Relaxed structures: Ca2LaNbO6

In Ca2LaNbO6, one Nb atom in 4 was replaced by Mo, Hf or Ta. All runs used one cell of 40 atoms, in which the atoms and the lattice relaxed.

Ca2LaNbO6 (Pc), relaxed in r2SCAN:
{"group": "Pc", "cell": {"a": 5.658, "b": 5.903, "c": 9.924, "beta": 124.65}, "sites": [["Ca", "2a", 0.0039, 0.1944, 0.0011], ["Ca", "2a", 0.7756, 0.2477, 0.2551], ["La", "2a", 0.543, 0.3036, 0.51], ["Nb", "2a", 0.2775, 0.2474, 0.7575], ["O", "2a", 0.0346, 0.4705, 0.1873], ["O", "2a", 0.1585, 0.1947, 0.5262], ["O", "2a", 0.387, 0.2979, 0.9847], ["O", "2a", 0.522, 0.0312, 0.3252], ["O", "2a", 0.6144, 0.4276, 0.8078], ["O", "2a", 0.9365, 0.068, 0.7018]]}

Ca2LaNbO6 (Pc), relaxed in r2SCAN+D3(BJ):
{"group": "Pc", "cell": {"a": 5.64, "b": 5.884, "c": 9.884, "beta": 124.67}, "sites": [["Ca", "2a", 0.0041, 0.1934, 0.0016], ["Ca", "2a", 0.7755, 0.2482, 0.2551], ["La", "2a", 0.5425, 0.3036, 0.5097], ["Nb", "2a", 0.2775, 0.2474, 0.7576], ["O", "2a", 0.0354, 0.4697, 0.1877], ["O", "2a", 0.1576, 0.1953, 0.5256], ["O", "2a", 0.3867, 0.2972, 0.9852], ["O", "2a", 0.5217, 0.0319, 0.3246], ["O", "2a", 0.6158, 0.427, 0.8082], ["O", "2a", 0.9362, 0.067, 0.7014]]}

Ca2LaNbO6 (Pc), relaxed in r2SCANh:
{"group": "Pc", "cell": {"a": 5.648, "b": 5.892, "c": 9.906, "beta": 124.65}, "sites": [["Ca", "2a", 0.0041, 0.1945, 0.0011], ["Ca", "2a", 0.7756, 0.2476, 0.2552], ["La", "2a", 0.543, 0.3036, 0.5099], ["Nb", "2a", 0.2775, 0.2473, 0.7575], ["O", "2a", 0.0348, 0.471, 0.1877], ["O", "2a", 0.1584, 0.1951, 0.5265], ["O", "2a", 0.3874, 0.2977, 0.9845], ["O", "2a", 0.5213, 0.0309, 0.3249], ["O", "2a", 0.6136, 0.4275, 0.8076], ["O", "2a", 0.9372, 0.0682, 0.702]]}

Mo substituting for Nb in Ca2LaNbO6 (Pc), 1 in 4, spin-polarized, relaxed in r2SCAN:
40
Lattice="-5.6255 -5.8731 0.0232 5.6689 -5.9146 -0.0043 -5.6425 0.0076 8.1746" pbc="T T T"
Ca 0.03 -10.663 0.028
Ca 0.048 -4.743 0.029
La -2.648 -7.689 0.074
La 3.043 -7.68 0.077
O 0.772 -7.05 0.209
O 0.736 -1.137 0.227
O -0.836 -9.016 1.507
O -0.853 -3.125 1.545
O -1.48 -6.297 1.654
O -1.494 -0.398 1.669
Ca -2.662 -10.314 2.117
Nb 0.131 -7.36 2.091
Nb -5.508 -7.336 2.147
Ca -2.701 -4.43 2.082
O -3.883 -8.397 2.534
O -3.917 -2.514 2.525
O 1.131 -5.714 2.64
O -4.512 -5.696 2.715
O -0.517 -7.66 3.958
O -6.172 -7.641 3.997
Ca -2.755 -7.027 4.116
Ca -2.804 -1.138 4.102
La -5.408 -4.063 4.196
La 0.18 -4.133 4.153
O -2.009 -10.626 4.319
O -2.073 -4.738 4.299
O -3.65 -8.657 5.638
O 1.359 -5.518 5.699
O -3.682 -2.754 5.654
O -4.254 -5.462 5.808
Ca -5.5 -7.344 6.184
Nb -8.334 -4.413 6.205
Mo -2.685 -4.43 6.202
Ca -5.529 -1.442 6.178
O -6.719 -9.295 6.573
O -6.712 -3.358 6.629
O -7.332 -6.07 6.747
O -1.67 -6.079 6.746
O -3.342 -4.15 8.069
O -9.015 -4.125 8.053

Mo substituting for Nb in Ca2LaNbO6 (Pc), 1 in 4, spin-polarized, relaxed in PBEsol:
40
Lattice="-5.5948 -5.8522 0.0266 5.6275 -5.8835 0.0046 -5.6026 -0.0061 8.1123" pbc="T T T"
Ca 0.036 -4.729 0.015
La -2.621 -7.682 0.065
La 3.022 -7.653 0.085
O 0.772 -7.015 0.216
O 0.748 -1.127 0.22
O -0.85 -8.979 1.483
O -0.856 -3.116 1.517
O -1.492 -6.281 1.646
O -1.495 -0.407 1.653
Ca -2.648 -10.279 2.119
Nb -5.475 -7.311 2.129
Nb 0.121 -7.328 2.088
Ca -2.687 -4.42 2.064
O -3.866 -8.384 2.529
O -3.898 -2.525 2.521
O 1.12 -5.693 2.648
O -4.481 -5.683 2.715
O -0.535 -7.639 3.944
O -6.148 -7.628 3.974
Ca -2.753 -7 4.089
La 0.181 -4.098 4.138
Ca -2.786 -1.143 4.06
La -5.358 -4.046 4.18
O -1.983 -10.602 4.297
O -2.074 -4.707 4.284
O -3.636 -8.629 5.583
O -3.652 -2.739 5.623
O 1.342 -5.494 5.661
O -4.263 -5.438 5.781
Ca -5.465 -7.315 6.142
Ca -5.492 -1.437 6.13
Nb -8.278 -4.408 6.155
Mo -2.668 -4.414 6.167
O -6.648 -9.261 6.526
O -6.668 -3.341 6.583
O -1.667 -6.052 6.701
O -7.283 -6.049 6.728
O -3.317 -4.171 8.011
O -8.964 -4.101 7.999
Ca -5.575 -10.61 8.137

Mo substituting for Nb in Ca2LaNbO6 (Pc), 1 in 4, spin-polarized, relaxed in r2SCAN+D3(BJ):
40
Lattice="-5.6086 -5.8557 0.0226 5.6509 -5.8961 -0.0021 -5.6231 0.0059 8.1385" pbc="T T T"
Ca 0.03 -10.633 0.03
Ca 0.045 -4.735 0.03
La -2.639 -7.668 0.072
La 3.03 -7.655 0.076
O 0.766 -7.032 0.205
O 0.733 -1.136 0.221
O -0.831 -8.995 1.505
O -0.847 -3.121 1.54
O -1.477 -6.275 1.646
O -1.489 -0.394 1.659
Ca -2.653 -10.282 2.11
Nb -5.49 -7.315 2.136
Nb 0.13 -7.338 2.085
Ca -2.693 -4.415 2.071
O -3.865 -8.371 2.525
O -3.9 -2.505 2.515
O 1.13 -5.695 2.627
O -4.495 -5.677 2.699
O -0.52 -7.633 3.946
O -6.156 -7.615 3.982
Ca -2.749 -7 4.104
La 0.179 -4.12 4.135
Ca -2.795 -1.133 4.085
La -5.39 -4.053 4.177
O -2.003 -10.594 4.299
O -2.073 -4.716 4.279
O -3.635 -8.627 5.615
O -3.666 -2.741 5.634
O 1.353 -5.504 5.676
O -4.248 -5.447 5.785
Ca -5.51 -1.44 6.15
Ca -5.483 -7.324 6.156
Nb -8.307 -4.401 6.177
Mo -2.676 -4.416 6.177
O -6.688 -9.27 6.547
O -6.687 -3.35 6.603
O -7.308 -6.055 6.716
O -1.663 -6.064 6.708
O -3.331 -4.15 8.038
O -8.99 -4.116 8.022

Mo substituting for Nb in Ca2LaNbO6 (Pc), 1 in 4, spin-polarized, relaxed in r2SCANh:
40
Lattice="-5.6168 -5.863 0.021 5.659 -5.9033 -0.0051 -5.6323 0.0091 8.1598" pbc="T T T"
Ca 0.026 -10.645 0.029
Ca 0.048 -4.733 0.032
La -2.643 -7.672 0.076
La 3.037 -7.664 0.077
O 0.768 -7.038 0.209
O 0.734 -1.137 0.228
O -0.833 -8.995 1.509
O -0.852 -3.114 1.543
O -1.474 -6.284 1.65
O -1.484 -0.393 1.661
Ca -2.658 -10.296 2.111
Nb -5.499 -7.322 2.141
Nb 0.132 -7.345 2.086
Ca -2.697 -4.421 2.079
O -3.878 -8.378 2.521
O -3.909 -2.503 2.515
O 1.125 -5.701 2.63
O -4.508 -5.686 2.704
O -0.511 -7.643 3.947
O -6.158 -7.626 3.984
Ca -2.751 -7.015 4.108
La 0.179 -4.127 4.146
Ca -2.801 -1.136 4.103
La -5.401 -4.057 4.188
O -2.008 -10.603 4.311
O -2.072 -4.729 4.293
O -3.647 -8.647 5.627
O -3.678 -2.755 5.642
O -4.255 -11.373 5.708
O -4.24 -5.454 5.792
Ca -5.492 -7.33 6.171
Nb -8.321 -4.405 6.193
Mo -2.681 -4.423 6.19
Ca -5.519 -1.439 6.168
O -6.717 -9.276 6.561
O -6.704 -3.354 6.612
O -7.324 -6.057 6.729
O -1.667 -6.067 6.73
O -8.996 -4.119 8.034
O -3.332 -4.14 8.049

Mo substituting for Nb in Ca2LaNbO6 (Pc), 1 in 4, spin-polarized, relaxed in HSE06:
40
Lattice="-5.6136 -5.8651 0.0206 5.658 -5.9076 -0.0082 -5.6319 0.0126 8.1789" pbc="T T T"
Ca 0.031 -10.641 0.019
Ca 0.054 -4.718 0.03
La -2.639 -7.676 0.081
La 3.045 -7.679 0.079
O 0.78 -7.035 0.215
O 0.739 -1.131 0.238
O -0.837 -8.989 1.498
O -0.858 -3.106 1.541
O -1.474 -6.298 1.655
O -1.491 -0.406 1.674
Ca -2.655 -10.306 2.11
Nb -5.496 -7.322 2.145
Nb 0.135 -7.348 2.085
Ca -2.695 -4.43 2.085
O -3.885 -8.388 2.523
O -3.919 -2.513 2.519
O 1.118 -5.708 2.642
O -4.515 -5.69 2.717
O -0.506 -7.658 3.945
O -6.149 -7.639 3.988
Ca -2.743 -7.032 4.106
Ca -2.795 -1.147 4.102
La 0.186 -4.123 4.155
La -5.394 -4.048 4.198
O -2 -10.609 4.327
O -2.054 -4.746 4.308
O -3.65 -8.657 5.631
O -3.684 -2.765 5.638
O -4.258 -11.363 5.724
O -4.229 -5.447 5.8
Ca -5.488 -7.325 6.186
Nb -8.317 -4.406 6.205
Mo -2.68 -4.425 6.199
Ca -5.517 -1.431 6.181
O -6.735 -9.268 6.575
O -6.711 -3.345 6.627
O -7.327 -6.053 6.751
O -1.673 -6.064 6.762
O -8.988 -4.11 8.047
O -3.331 -4.115 8.06

Hf substituting for Nb in Ca2LaNbO6 (Pc), 1 in 4, spin-polarized, relaxed in r2SCAN:
40
Lattice="-5.6689 -5.9251 -0.0088 5.6693 -5.9255 0.0005 -5.6375 0.006 8.1893" pbc="T T T"
Ca -0.007 -4.774 0.013
La -2.625 -7.735 0.08
La 3.031 -7.74 0.091
O 0.772 -7.055 0.223
O 0.76 -1.157 0.221
O -0.866 -9.045 1.53
O -0.862 -3.122 1.523
O -1.473 -6.313 1.612
O -1.511 -0.412 1.686
Ca -2.725 -10.38 2.077
Nb -5.543 -7.385 2.091
Nb 0.121 -7.386 2.122
Ca -2.699 -4.461 2.086
O -3.929 -8.452 2.536
O -3.927 -2.532 2.496
O -4.548 -5.732 2.625
O 1.126 -5.752 2.697
O -6.199 -7.686 3.958
O -0.565 -7.691 3.952
Ca -2.839 -7.066 4.117
Ca -2.792 -1.149 4.073
La -5.471 -4.142 4.17
La 0.227 -4.097 4.197
O -2.089 -10.699 4.305
O -2.002 -4.807 4.255
O -3.725 -2.753 5.546
O -3.67 -8.715 5.632
O -4.355 -5.561 5.662
O -4.33 -11.425 5.776
Ca -5.53 -7.388 6.189
Nb -8.362 -4.459 6.198
Hf -2.696 -4.461 6.208
Ca -5.528 -1.468 6.175
O -6.689 -9.282 6.65
O -6.736 -3.402 6.596
O -1.669 -6.166 6.809
O -7.372 -6.104 6.751
O -9.007 -4.151 8.063
O -3.422 -4.107 8.114
Ca -5.6 -10.685 8.175

Hf substituting for Nb in Ca2LaNbO6 (Pc), 1 in 4, spin-polarized, relaxed in PBEsol:
40
Lattice="-5.6307 -5.8937 -0.0101 5.6356 -5.8984 0.0024 -5.5994 0.0077 8.1391" pbc="T T T"
La -2.605 -7.714 0.078
La 3.021 -7.71 0.093
O 0.777 -7.013 0.219
O 0.768 -1.137 0.222
O -0.86 -9.007 1.512
O -0.857 -3.109 1.497
O -1.48 -6.296 1.607
O -1.511 -0.418 1.678
Ca -2.701 -10.335 2.066
Nb -5.504 -7.345 2.082
Nb 0.126 -7.348 2.099
Ca -2.677 -4.443 2.072
O -3.899 -8.42 2.522
O -3.898 -2.528 2.479
O -4.514 -5.702 2.629
O 1.123 -5.725 2.694
O -6.165 -7.66 3.938
O -0.558 -7.665 3.933
Ca -2.778 -1.155 4.043
Ca -2.804 -7.034 4.073
La -5.425 -4.094 4.144
O -1.974 -4.797 4.225
La 0.229 -4.073 4.172
O -2.054 -10.657 4.281
O -3.705 -2.731 5.507
O -3.644 -8.667 5.581
O -4.346 -5.516 5.64
O -4.307 -11.359 5.74
Ca -5.489 -7.346 6.147
Ca -5.49 -1.453 6.138
Nb -8.306 -4.434 6.159
Hf -2.676 -4.436 6.161
O -6.638 -9.224 6.609
O -6.692 -3.369 6.562
O -7.318 -6.071 6.726
O -1.65 -6.133 6.789
O -8.958 -4.117 8.016
Ca -5.566 -10.627 8.117
Ca -5.595 -4.736 8.132
O -3.392 -4.076 8.075

Hf substituting for Nb in Ca2LaNbO6 (Pc), 1 in 4, spin-polarized, relaxed in r2SCAN+D3(BJ):
40
Lattice="-5.6515 -5.9075 -0.0083 5.6516 -5.9076 0.0021 -5.6192 0.0044 8.1547" pbc="T T T"
Ca 0.038 -10.664 -0.006
Ca -0.01 -4.764 0.017
La -2.621 -7.71 0.078
La 3.021 -7.719 0.089
O 0.768 -7.036 0.22
O 0.753 -1.157 0.214
O -0.86 -9.025 1.529
O -0.856 -3.12 1.523
O -1.471 -6.291 1.606
O -1.51 -0.409 1.677
Ca -2.717 -10.346 2.067
Nb -5.527 -7.363 2.084
Nb 0.121 -7.364 2.114
Ca -2.691 -4.445 2.078
O -3.911 -8.424 2.529
O -3.909 -2.522 2.489
O -4.532 -5.71 2.606
O 1.123 -5.731 2.684
O -6.18 -7.657 3.947
O -0.567 -7.664 3.941
Ca -2.83 -7.043 4.103
La -5.456 -4.13 4.148
Ca -2.782 -1.139 4.058
O -1.997 -4.791 4.235
La 0.227 -4.083 4.178
O -2.086 -10.662 4.282
O -3.708 -2.743 5.522
O -3.656 -8.685 5.617
O -4.34 -5.549 5.636
O -4.317 -11.395 5.75
Ca -5.51 -1.467 6.147
Ca -5.512 -7.369 6.165
Hf -2.687 -4.453 6.188
Nb -8.335 -4.448 6.172
O -6.666 -9.258 6.627
O -6.709 -3.396 6.57
O -7.347 -6.093 6.715
O -1.661 -6.153 6.778
O -8.977 -4.148 8.034
O -3.42 -4.095 8.083

Hf substituting for Nb in Ca2LaNbO6 (Pc), 1 in 4, spin-polarized, relaxed in r2SCANh:
40
Lattice="-5.6727 -5.9389 -0.012 5.6373 -5.9051 0.0287 -5.6007 -0.0284 8.1688" pbc="T T T"
Ca 0.048 -10.675 0.028
La -2.58 -7.732 0.134
La 2.974 -7.74 0.123
O 0.773 -1.169 0.216
O 0.708 -7.058 0.258
O -0.861 -3.125 1.518
O -0.881 -9.054 1.585
O -1.511 -6.326 1.708
O -1.521 -0.441 1.701
Ca -2.757 -10.381 2.068
Nb -5.54 -7.42 2.06
Ca -2.709 -4.458 2.076
Nb 0.11 -7.382 2.167
O -3.937 -8.469 2.548
O -3.902 -2.526 2.465
O -4.551 -5.751 2.587
O 1.106 -5.744 2.722
O -6.166 -7.69 3.948
O -0.563 -7.696 3.992
Ca -2.722 -1.119 3.963
Ca -2.853 -7.089 4.105
La -5.487 -4.221 4.138
La 0.233 -4.082 4.219
O -2.12 -10.709 4.305
O -2.097 -4.652 4.272
O -3.631 -2.819 5.409
O -3.681 -8.745 5.634
O -4.352 -5.58 5.69
O -4.339 -11.442 5.791
Ca -5.528 -7.417 6.194
Nb -8.338 -4.506 6.175
Ca -5.495 -1.503 6.156
Hf -2.665 -4.566 6.295
O -6.698 -3.452 6.547
O -6.705 -9.317 6.694
O -7.363 -6.136 6.746
O -1.645 -6.22 6.796
O -8.958 -4.185 8.038
O -3.452 -4.073 8.098
Ca -5.632 -4.804 8.173

Ta substituting for Nb in Ca2LaNbO6 (Pc), 1 in 4, relaxed in r2SCAN:
40
Lattice="-5.6593 -5.9027 0.0023 5.6574 -5.9009 -0.0045 -5.6386 0.0006 8.1675" pbc="T T T"
Ca 0.015 -10.656 0.009
Ca 0.015 -4.755 0.009
La -2.643 -7.691 0.085
La 3.015 -7.692 0.078
O 0.747 -7.053 0.212
O 0.749 -1.15 0.213
O -0.862 -9.027 1.532
O -0.861 -3.124 1.529
O -1.497 -6.301 1.649
O -1.495 -0.399 1.646
Ca -2.712 -10.342 2.08
Nb -5.543 -7.362 2.104
Nb 0.118 -7.363 2.102
Ca -2.708 -4.438 2.087
O -3.918 -8.425 2.514
O -3.916 -2.521 2.515
O -4.54 -5.717 2.654
O 1.118 -5.716 2.652
O -6.204 -7.659 3.959
O -0.544 -7.661 3.957
Ca -2.805 -7.05 4.09
Ca -2.806 -1.146 4.095
La -5.467 -4.114 4.164
La 0.202 -4.108 4.163
O -2.074 -10.653 4.294
O -2.07 -4.75 4.3
O -3.684 -8.68 5.61
O -3.68 -2.779 5.613
O -4.315 -11.406 5.728
O -4.314 -5.503 5.73
Ca -5.53 -7.365 6.168
Nb -8.361 -4.442 6.191
Ta -2.702 -4.44 6.183
Ca -5.528 -1.463 6.169
O -6.738 -9.281 6.599
O -6.738 -3.379 6.598
O -7.358 -6.086 6.741
O -1.703 -6.084 6.735
O -9.022 -4.143 8.045
O -3.363 -4.143 8.038

Ta substituting for Nb in Ca2LaNbO6 (Pc), 1 in 4, relaxed in PBEsol:
40
Lattice="-5.622 -5.8775 -0.0001 5.6201 -5.8756 -0.0027 -5.5984 0.0009 8.1188" pbc="T T T"
La -2.619 -7.671 0.086
La 3.003 -7.675 0.082
O 0.754 -7.014 0.21
O 0.754 -1.136 0.21
O -0.859 -8.992 1.509
O -0.858 -3.114 1.507
O -1.499 -6.284 1.64
O -1.5 -0.408 1.641
Ca -2.692 -10.304 2.064
Nb -5.504 -7.328 2.088
Nb 0.119 -7.328 2.088
Ca -2.687 -4.425 2.074
O -3.889 -8.399 2.501
O -3.887 -2.522 2.501
O -4.507 -5.693 2.652
O 1.115 -5.694 2.655
O -6.167 -7.638 3.939
O -0.546 -7.64 3.938
Ca -2.784 -7.025 4.054
La -5.424 -4.081 4.138
La 0.211 -4.075 4.14
Ca -2.784 -1.146 4.056
O -2.049 -10.616 4.267
O -2.042 -4.739 4.271
O -3.662 -8.64 5.564
O -3.659 -2.761 5.564
O -4.3 -11.346 5.698
O -4.301 -5.469 5.696
Ca -5.489 -7.327 6.129
Nb -8.302 -4.426 6.15
Ta -2.681 -4.422 6.145
Ca -5.489 -1.45 6.13
O -6.689 -9.228 6.563
O -6.69 -3.353 6.561
O -7.305 -6.058 6.717
O -1.688 -6.059 6.714
O -8.966 -4.114 8.001
O -3.348 -4.112 7.997
Ca -5.581 -10.604 8.115
Ca -5.584 -4.729 8.114

Ta substituting for Nb in Ca2LaNbO6 (Pc), 1 in 4, relaxed in r2SCAN+D3(BJ):
40
Lattice="-5.6418 -5.8848 0.0014 5.6399 -5.883 -0.0036 -5.6199 0.0006 8.1332" pbc="T T T"
Ca 0.014 -10.628 0.012
Ca 0.014 -4.746 0.012
La -2.636 -7.668 0.081
La 3.005 -7.67 0.077
O 0.743 -7.034 0.207
O 0.744 -1.149 0.207
O -0.856 -9.006 1.529
O -0.855 -3.12 1.526
O -1.492 -6.279 1.639
O -1.492 -0.395 1.638
Ca -2.703 -10.309 2.07
Nb -5.525 -7.339 2.095
Nb 0.117 -7.34 2.094
Ca -2.699 -4.423 2.078
O -3.901 -8.397 2.506
O -3.898 -2.512 2.506
O -4.523 -5.696 2.637
O 1.118 -5.696 2.637
O -6.187 -7.631 3.946
O -0.545 -7.633 3.945
Ca -2.796 -7.024 4.077
La -5.451 -4.1 4.143
La 0.201 -4.095 4.142
Ca -2.797 -1.138 4.081
O -2.07 -10.618 4.272
O -2.065 -4.733 4.277
O -3.669 -8.648 5.591
O -3.665 -2.764 5.593
O -4.303 -11.374 5.703
O -4.302 -5.488 5.704
Ca -5.512 -7.344 6.141
Ca -5.511 -1.46 6.142
Nb -8.334 -4.429 6.164
Ta -2.693 -4.427 6.157
O -6.712 -9.254 6.574
O -6.712 -3.371 6.573
O -7.333 -6.071 6.707
O -1.696 -6.069 6.703
O -8.996 -4.136 8.015
O -3.355 -4.135 8.009

Ta substituting for Nb in Ca2LaNbO6 (Pc), 1 in 4, relaxed in r2SCANh:
40
Lattice="-5.6502 -5.8927 0.0021 5.6486 -5.8912 -0.0041 -5.6292 0.0006 8.1532" pbc="T T T"
Ca 0.017 -10.636 0.01
Ca 0.016 -4.746 0.009
La -2.639 -7.678 0.084
La 3.011 -7.68 0.079
O 0.745 -7.042 0.215
O 0.746 -1.149 0.215
O -0.86 -9.009 1.532
O -0.86 -3.116 1.529
O -1.491 -6.292 1.647
O -1.491 -0.4 1.646
Ca -2.708 -10.326 2.075
Nb -5.533 -7.349 2.1
Nb 0.118 -7.35 2.098
Ca -2.703 -4.432 2.084
O -3.915 -8.411 2.507
O -3.912 -2.517 2.507
O -4.533 -5.71 2.647
O 1.116 -5.71 2.646
O -0.538 -7.647 3.948
O -6.189 -7.645 3.95
Ca -2.798 -7.041 4.083
Ca -2.799 -1.146 4.087
La -5.459 -4.106 4.155
La 0.203 -4.101 4.155
O -2.073 -10.634 4.289
O -2.067 -4.741 4.294
O -3.677 -8.669 5.604
O -3.674 -2.776 5.605
O -4.306 -11.384 5.722
O -4.307 -5.491 5.721
Ca -5.52 -7.351 6.157
Nb -8.347 -4.435 6.179
Ta -2.697 -4.433 6.172
Ca -5.52 -1.459 6.158
O -6.73 -9.264 6.586
O -6.731 -3.373 6.585
O -7.348 -6.073 6.727
O -1.702 -6.073 6.722
O -9.003 -4.138 8.029
O -3.355 -4.137 8.023

Ta substituting for Nb in Ca2LaNbO6 (Pc), 1 in 4, relaxed in HSE06:
40
Lattice="-5.6489 -5.8962 0.0024 5.6475 -5.8948 -0.0051 -5.629 0.0012 8.171" pbc="T T T"
Ca 0.024 -10.631 0.003
Ca 0.018 -4.737 0.002
La -2.633 -7.686 0.09
La 3.016 -7.691 0.085
O 0.754 -7.04 0.224
O 0.754 -1.144 0.225
O -0.865 -9.005 1.525
O -0.865 -3.108 1.522
O -1.492 -6.306 1.653
O -1.494 -0.412 1.656
Ca -2.707 -10.338 2.079
Nb -5.531 -7.353 2.104
Nb 0.119 -7.353 2.1
Ca -2.701 -4.441 2.089
O -3.923 -8.422 2.511
O -3.921 -2.525 2.508
O -4.541 -5.717 2.661
O 1.108 -5.718 2.663
O -0.535 -7.664 3.948
O -6.183 -7.661 3.951
Ca -2.795 -7.057 4.086
Ca -2.795 -1.157 4.087
La -5.455 -4.103 4.167
La 0.211 -4.098 4.167
O -2.066 -10.645 4.307
O -2.054 -4.751 4.31
O -3.682 -8.683 5.606
O -3.681 -2.784 5.603
O -4.309 -11.379 5.74
O -4.312 -5.485 5.733
Ca -5.519 -7.349 6.171
Nb -8.345 -4.438 6.192
Ta -2.697 -4.435 6.183
Ca -5.519 -1.453 6.171
O -6.735 -9.261 6.599
O -6.738 -3.369 6.595
O -1.711 -6.075 6.749
O -7.356 -6.072 6.751
O -8.996 -4.129 8.04
O -3.355 -4.124 8.035
